Relaxed surfaces of Cr3MoIr4O20 (P1)

Miller indices refer to the conventional cell with roughly a = 6.5 Å, b = 4.6 Å, c = 10.5 Å, alpha = 90.1°, beta = 101.1°, gamma = 69.4°. A slab's termination, or an adsorbate's site, needn't be the most stable one. Unless it was free, the lattice is the bulk crystal's, which may come from another functional.

A (001) slab (12 Cr, 16 Ir, 4 Mo and 80 O atoms), relaxed in r2SCAN with the first 62 atoms held:
112
Lattice="4.6487 0 0 -0.0555 12.2022 0 0 0 34.6153" pbc="T T F"
O 2.692 3.533 11.938
O 0.339 9.634 11.938
O 2.117 1.041 12.474
O 4.414 7.142 12.474
O 0.373 4.579 12.754
O 2.669 10.68 12.754
O 4.33 2.08 13.287
O 1.978 8.181 13.287
Ir 3.537 3.874 13.693
Ir 1.185 9.975 13.693
O 2.753 5.586 13.929
O 0.401 11.687 13.929
Ir 1.223 1.223 14.193
Ir 3.519 7.324 14.193
O 1.989 3.015 14.571
O 4.285 9.116 14.571
O 2.678 0.488 15.073
O 0.326 6.589 15.073
O 4.461 4.024 15.329
O 2.109 10.125 15.329
O 0.357 1.562 15.912
O 2.653 7.663 15.912
Cr 1.156 3.476 16.341
Cr 3.453 9.577 16.341
O 1.935 5.089 16.464
O 4.231 11.19 16.464
Cr 3.516 0.567 16.592
Cr 1.163 6.668 16.592
O 2.675 2.509 17.063
O 0.323 8.61 17.063
O 2.114 0.031 17.552
O 4.41 6.133 17.552
O 0.339 3.569 17.862
O 2.635 9.67 17.862
O 4.293 1.019 18.36
O 1.941 7.12 18.36
Ir 3.539 2.822 18.793
Ir 1.187 8.924 18.793
O 2.742 4.538 19.001
O 0.39 10.639 19.001
Ir 1.206 0.188 19.167
Ir 3.503 6.289 19.167
O 2.003 1.928 19.641
O 4.3 8.029 19.641
O 0.33 5.505 20.135
O 2.627 11.606 20.135
O 4.448 2.853 20.439
O 2.096 8.954 20.439
O 0.391 0.441 21.003
O 2.688 6.542 21.003
Cr 1.103 2.199 21.457
Cr 3.4 8.3 21.457
O 1.969 3.92 21.618
O 4.265 10.021 21.618
Mo 1.152 5.474 21.717
Mo 3.449 11.575 21.717
O 2.673 1.381 22.2
O 0.321 7.482 22.2
O 4.395 4.99 22.736
O 2.043 11.091 22.736
O 0.354 2.427 23.016
O 2.651 8.528 23.016
O 4.287 5.394 7.177
O 1.935 11.495 7.176
O 1.939 2.277 7.252
O 4.236 8.378 7.252
O 4.168 3.079 8.397
O 1.816 9.18 8.396
O 0.327 0.583 8.723
Ir 3.551 4.963 8.662
O 2.624 6.684 8.723
Ir 1.199 11.064 8.662
Ir 1.166 2.32 8.79
Ir 3.462 8.421 8.79
O 1.887 4.182 9.224
O 4.184 10.283 9.224
O 2.592 1.608 9.867
O 0.24 7.709 9.867
O 4.359 5.143 10.244
O 2.007 11.244 10.244
O 0.369 2.598 10.789
O 2.666 8.699 10.789
Cr 1.155 4.303 11.234
Cr 3.452 10.404 11.234
O 1.933 6.072 11.313
O 4.229 12.173 11.313
Mo 3.51 1.54 11.427
Mo 1.157 7.642 11.427
O 1.95 6.032 23.561
O 4.247 12.133 23.561
Ir 3.515 1.752 23.935
Ir 1.163 7.854 23.935
O 2.701 3.445 24.247
O 0.348 9.546 24.247
Ir 3.509 5.168 24.429
Ir 1.157 11.269 24.429
O 1.969 0.88 24.87
O 4.266 6.981 24.87
O 0.387 4.421 25.339
O 2.683 10.522 25.339
O 4.253 1.928 25.714
O 1.901 8.029 25.714
O 2.722 5.468 26.284
O 0.369 11.569 26.284
Cr 1.041 1.284 26.4
Cr 3.338 7.385 26.4
Cr 1.29 4.519 26.708
Cr 3.586 10.62 26.708
O 1.606 2.908 27.175
O 3.903 9.01 27.175
O 0.525 5.382 27.787
O 2.822 11.483 27.786

A (001) slab (12 Cr, 16 Ir, 4 Mo and 80 O atoms), relaxed in r2SCAN with the first 62 atoms held:
112
Lattice="4.6487 0 0 -0.0555 12.2022 0 0 0 34.5207" pbc="T T F"
O 2.701 1.556 11.513
O 0.349 7.657 11.513
O 4.467 5.005 11.817
O 2.114 11.106 11.817
O 0.41 2.593 12.381
O 2.706 8.694 12.381
Cr 1.122 4.351 12.835
Cr 3.418 10.453 12.835
O 1.988 6.072 12.996
O 4.284 12.173 12.996
Mo 3.523 1.525 13.095
Mo 1.171 7.627 13.095
O 2.692 3.533 13.578
O 0.339 9.634 13.578
O 2.117 1.041 14.114
O 4.414 7.142 14.114
O 0.373 4.579 14.394
O 2.669 10.68 14.394
O 4.33 2.08 14.927
O 1.978 8.181 14.927
Ir 3.537 3.874 15.333
Ir 1.185 9.975 15.333
O 2.753 5.586 15.569
O 0.401 11.687 15.569
Ir 1.223 1.223 15.833
Ir 3.519 7.324 15.833
O 1.989 3.015 16.211
O 4.285 9.116 16.211
O 2.678 0.488 16.713
O 0.326 6.589 16.713
O 4.461 4.024 16.969
O 2.109 10.125 16.969
O 0.357 1.562 17.552
O 2.653 7.663 17.552
Cr 1.156 3.476 17.981
Cr 3.453 9.577 17.981
O 1.935 5.089 18.104
O 4.231 11.19 18.104
Cr 3.516 0.567 18.232
Cr 1.163 6.668 18.232
O 2.675 2.509 18.703
O 0.323 8.61 18.703
O 2.114 0.031 19.192
O 4.41 6.133 19.192
O 0.339 3.569 19.502
O 2.635 9.67 19.502
O 4.293 1.019 20
O 1.941 7.12 20
Ir 3.539 2.822 20.433
Ir 1.187 8.924 20.433
O 2.742 4.538 20.641
O 0.39 10.639 20.641
Ir 1.206 0.188 20.807
Ir 3.503 6.289 20.807
O 2.003 1.928 21.281
O 4.3 8.029 21.281
O 0.33 5.505 21.775
O 2.627 11.606 21.775
O 4.448 2.853 22.079
O 2.096 8.954 22.079
O 0.391 0.441 22.643
O 2.688 6.542 22.643
O 0.552 4.764 6.862
O 2.848 10.865 6.862
O 3.978 1.153 7.402
O 1.626 7.254 7.402
Cr 1.325 5.658 7.913
Cr 3.622 11.759 7.913
Cr 3.396 2.808 8.119
Cr 1.044 8.91 8.119
O 2.774 4.73 8.328
O 0.422 10.831 8.328
O 1.914 2.207 8.764
O 4.211 8.308 8.764
O 0.432 5.767 9.285
O 2.729 11.868 9.285
O 4.318 3.18 9.665
O 1.966 9.281 9.665
Ir 3.562 4.973 10.207
Ir 1.21 11.075 10.207
O 0.436 0.574 10.352
O 2.732 6.675 10.352
Ir 1.213 2.311 10.541
Ir 3.509 8.412 10.541
O 2.012 4.085 10.994
O 4.309 10.186 10.994
Cr 1.106 2.214 23.094
Cr 3.403 8.316 23.094
O 1.898 3.944 23.269
O 4.194 10.045 23.269
Mo 1.182 5.545 23.352
Mo 3.479 11.646 23.352
O 2.669 1.387 23.744
O 0.317 7.488 23.744
O 4.307 5.003 24.373
O 1.955 11.104 24.373
O 0.346 2.388 24.647
O 2.643 8.489 24.647
O 1.932 5.987 25.207
O 4.228 12.089 25.207
Ir 3.505 1.725 25.612
Ir 1.153 7.827 25.612
O 2.707 3.46 25.807
O 0.355 9.562 25.807
Ir 3.599 5.147 26.109
Ir 1.247 11.248 26.109
O 1.941 0.828 26.241
O 4.238 6.929 26.241
O 4.293 1.769 27.202
O 1.94 7.871 27.202
O 4.157 4.654 27.629
O 1.805 10.755 27.629

A (100) slab (12 Cr, 16 Ir, 4 Mo and 80 O atoms), relaxed in r2SCAN with the first 40 atoms held:
112
Lattice="4.6487 0 0 0.0376 20.9704 0 0 0 26.5898" pbc="T T F"
Cr 3.493 10.247 11.544
Cr 3.512 20.732 11.544
Ir 1.261 2.497 11.607
Ir 1.26 7.704 11.59
Ir 1.28 12.982 11.607
Ir 1.278 18.189 11.59
Cr 3.527 5.031 11.743
Cr 3.546 15.516 11.743
O 2.17 0.892 11.975
O 2.189 11.377 11.975
O 2.71 3.561 12.146
O 2.183 6.134 12.072
O 2.744 8.768 12.087
O 2.728 14.047 12.146
O 2.202 16.619 12.072
O 2.763 19.253 12.087
O 0.464 2.645 13.329
O 4.306 5.241 13.347
O 0.476 7.825 13.314
O 4.359 10.443 13.261
O 0.483 13.13 13.329
O 4.324 15.726 13.347
O 0.494 18.31 13.314
O 4.377 20.928 13.261
O 2.701 1.734 14.508
O 2.697 6.911 14.53
O 2.136 9.568 14.538
O 2.72 12.219 14.508
O 2.716 17.396 14.53
O 2.155 20.053 14.538
O 2.132 4.391 14.592
O 2.151 14.876 14.592
Mo 3.523 0.179 14.803
Mo 3.542 10.664 14.803
Cr 3.534 5.44 14.919
Cr 3.553 15.926 14.919
Ir 1.225 2.843 15.077
Ir 1.242 7.923 15.069
Ir 1.244 13.328 15.077
Ir 1.26 18.408 15.069
O 2.157 9.226 7.293
O 2.176 19.712 7.293
O 2.13 4.023 7.519
O 2.149 14.508 7.519
O 0.39 0.536 8.409
O 0.408 11.021 8.409
O 4.52 3.159 8.509
O 0.408 5.681 8.492
O 4.532 8.281 8.466
O 4.539 13.644 8.509
O 0.427 16.166 8.492
O 4.551 18.767 8.466
Mo 1.298 9.451 8.717
Mo 1.317 19.936 8.717
Cr 1.325 4.212 8.836
Cr 1.343 14.697 8.836
Ir 3.671 1.654 9.184
Ir 3.671 6.72 9.193
Ir 3.69 12.139 9.184
Ir 3.689 17.205 9.193
O 2.097 7.776 9.733
O 2.783 10.389 9.731
O 2.116 18.262 9.733
O 2.802 20.874 9.731
O 2.064 2.602 9.762
O 2.727 5.122 9.835
O 2.083 13.087 9.762
O 2.746 15.608 9.835
O 4.416 1.41 10.932
O 0.375 4.095 10.948
O 0.392 9.316 10.879
O 4.434 11.895 10.932
O 0.394 14.58 10.948
O 0.411 19.801 10.879
O 4.385 6.627 10.954
O 4.404 17.113 10.954
O 0.395 1.119 15.731
O 0.372 6.301 15.743
O 4.373 9.015 15.749
O 0.414 11.604 15.731
O 0.391 16.786 15.743
O 4.392 19.5 15.749
O 4.337 3.816 15.751
O 4.356 14.301 15.751
O 2.671 0.15 16.93
O 2.026 2.713 16.871
O 2.696 5.385 16.914
O 2.012 7.92 16.898
O 2.689 10.635 16.93
O 2.045 13.199 16.871
O 2.715 15.87 16.914
O 2.031 18.405 16.898
Cr 1.034 1.002 17.463
Cr 1.046 6.252 17.475
Cr 1.053 11.487 17.463
Cr 1.065 16.737 17.475
Ir 3.539 3.75 17.625
Ir 3.531 8.963 17.625
Ir 3.558 14.235 17.625
Ir 3.55 19.448 17.625
O 4.518 2.129 18.091
O 4.489 7.355 18.117
O 0.388 10.071 18.142
O 4.537 12.614 18.091
O 4.508 17.841 18.117
O 0.407 20.556 18.142
O 0.384 4.825 18.173
O 0.403 15.31 18.173
O 2.801 3.852 19.225
O 2.776 9.075 19.222
O 2.82 14.337 19.225
O 2.795 19.56 19.222

A (101) slab (12 Cr, 16 Ir, 4 Mo and 80 O atoms, net moment 2.3 μB), relaxed in r2SCAN with the first 60 atoms held:
112
Lattice="4.6487 0 0 2.3154 13.169 0 0 0 33.349" pbc="T T F"
O 4.36 4.877 11.677
Ir 1.26 6.1 11.796
O 2.744 7.273 11.757
O 4.359 9.298 12.044
O 2.72 11.447 12.35
Ir 5.893 12.693 12.354
O 2.015 0.674 12.496
O 5.046 2.618 12.845
O 2.183 4.919 12.938
Cr 3.527 3.786 13.146
O 5.124 6.988 13.278
Mo 3.542 10.195 13.318
O 2.136 9.097 13.578
O 5.077 11.42 13.702
O 4.374 0.245 14.007
Ir 1.261 1.466 14.173
O 2.71 2.659 14.171
O 4.306 4.701 14.48
O 2.697 6.725 14.776
Ir 5.89 7.872 14.798
O 4.349 9.115 14.898
O 2.17 0.202 15.228
O 2.71 11.077 15.185
Cr 5.789 12.169 15.357
O 0.464 2.379 15.64
Cr 3.534 5.591 15.79
O 2.132 4.508 15.974
O 5.024 6.745 16.139
O 2.008 8.7 16.431
O 5.04 11.096 16.512
Ir 3.556 9.923 16.55
O 6.655 13.122 16.799
O 2.701 2.101 17.104
Ir 1.225 3.348 17.108
O 4.312 4.497 17.25
O 2.694 6.442 17.599
O 4.48 8.743 17.693
Cr 5.823 7.61 17.9
O 2.772 10.812 18.032
Mo 3.523 0.849 18.072
O 4.432 12.921 18.333
O 0.41 2.075 18.456
O 2.022 4.068 18.762
Ir 3.558 5.29 18.927
O 5.006 6.483 18.925
O 1.953 8.525 19.234
O 4.994 10.549 19.531
Ir 3.538 11.695 19.552
O 6.645 12.939 19.652
O 2.692 1.732 19.939
O 4.467 4.026 19.983
Cr 1.122 2.823 20.111
O 2.761 6.203 20.394
Cr 5.831 9.415 20.544
O 4.429 8.332 20.729
O 2.672 10.568 20.893
O 4.304 12.524 21.186
Ir 3.537 0.578 21.305
O 0.373 1.751 21.266
O 1.988 3.777 21.553
O 2.112 5.553 7.212
O 0.837 0.469 7.408
O 5.079 7.645 7.458
O 2.172 10.025 7.748
Ir 3.593 8.856 7.776
O 5.107 11.979 8.102
Mo 1.214 6.269 8.431
O 2.765 3.228 8.617
Cr 3.852 12.999 8.645
O 4.463 5.196 8.695
O 2.829 7.566 8.954
O 4.489 9.533 9.314
Ir 5.997 10.779 9.384
O 2.816 12.014 9.508
O 2.071 0.962 9.737
O 5.023 2.887 9.968
Ir 3.539 4.031 9.998
O 2.03 5.348 10.093
O 5.05 7.232 10.427
O 2.248 9.53 10.461
Cr 3.528 8.316 10.65
O 5.178 11.691 10.906
Cr 1.176 1.882 11.156
O 4.462 0.715 11.254
O 2.718 2.972 11.407
O 4.989 5.942 21.832
Ir 3.504 7.187 21.847
O 1.966 8.348 22.028
O 4.946 10.252 22.333
O 6.784 12.531 22.428
Cr 3.416 11.343 22.592
O 2.822 1.458 22.834
Mo 1.145 4.685 22.787
O 4.439 3.594 23.128
O 2.659 5.958 23.224
O 4.275 7.861 23.533
Ir 5.791 9.13 23.726
O 2.626 10.306 23.74
O 4.292 12.253 23.992
O 0.391 1.162 24.279
Ir 3.544 2.359 24.381
O 2.046 3.671 24.381
O 4.994 5.681 24.706
Cr 3.276 6.696 24.819
O 2.087 7.937 24.973
Cr 1.429 0.171 25.134
O 5.016 9.876 25.133
O 2.683 1.177 25.694
O 4.366 3.256 25.875
Ir 1.161 4.437 25.896
O 2.636 5.629 26.126
O 3.06 12.665 26.361

A (10-1) slab (6 Cr, 8 Ir, 2 Mo and 40 O atoms, net moment 0.9 μB), relaxed in r2SCAN with the first 22 atoms held:
56
Lattice="4.6487 0 0 -2.371 10.9955 0 0 0 25.6234" pbc="T T F"
O 2.809 0.06 10.679
O 1.996 4.746 10.839
Cr -1.194 8.061 10.85
O -1.943 9.598 11.197
O -0.183 3.638 11.47
Ir -1.09 5.201 11.904
O 0.376 8.46 11.88
O 1.99 2.248 12.054
Ir 1.222 10.221 12.192
O 2.743 7.006 12.328
O -0.132 0.806 12.639
O 0.386 5.823 12.984
O -0.327 10.732 13.309
Cr 1.211 1.554 13.515
O 2.797 4.418 13.479
Mo 1.207 7.289 13.58
O 2.015 9.197 13.72
O 0.394 3.006 13.974
O -0.198 8.065 14.399
O 2.731 1.88 14.676
Ir -1.093 9.735 14.846
O 2.024 6.638 14.995
O -1.011 9.066 6.49
O 3.84 2.278 7.348
O 0.531 6.412 7.806
O 2.033 0.474 7.973
Mo -1.081 9.808 7.997
O 2.674 4.96 8.063
Cr 3.563 3.577 8.317
O 1.848 10.222 8.381
Ir 3.53 0.94 9.123
O 0.453 4.005 9.055
O -0.393 8.724 9.235
Ir 1.242 5.822 9.293
O 2.692 2.674 9.58
O 2.143 7.369 9.844
O 0.389 1.513 10.07
O -0.286 6.284 10.441
Cr 1.164 2.937 10.689
Ir 3.592 3.594 14.961
O 0.361 0.464 15.156
O -0.132 5.114 15.647
O 0.32 10.29 15.972
O 2.19 4.141 16.209
Cr 3.656 0.625 16.401
O -1.896 8.876 16.39
O -0.376 2.539 16.549
Cr 1.21 5.768 16.606
O 2.203 1.427 17.35
O 0.496 7.353 17.277
Ir 1.22 2.944 17.363
O 2.806 6.242 17.557
O 4.4 0.203 17.709
Ir -1.18 7.931 17.767
O 0.865 4.596 18.104
O -1.309 8.672 19.29
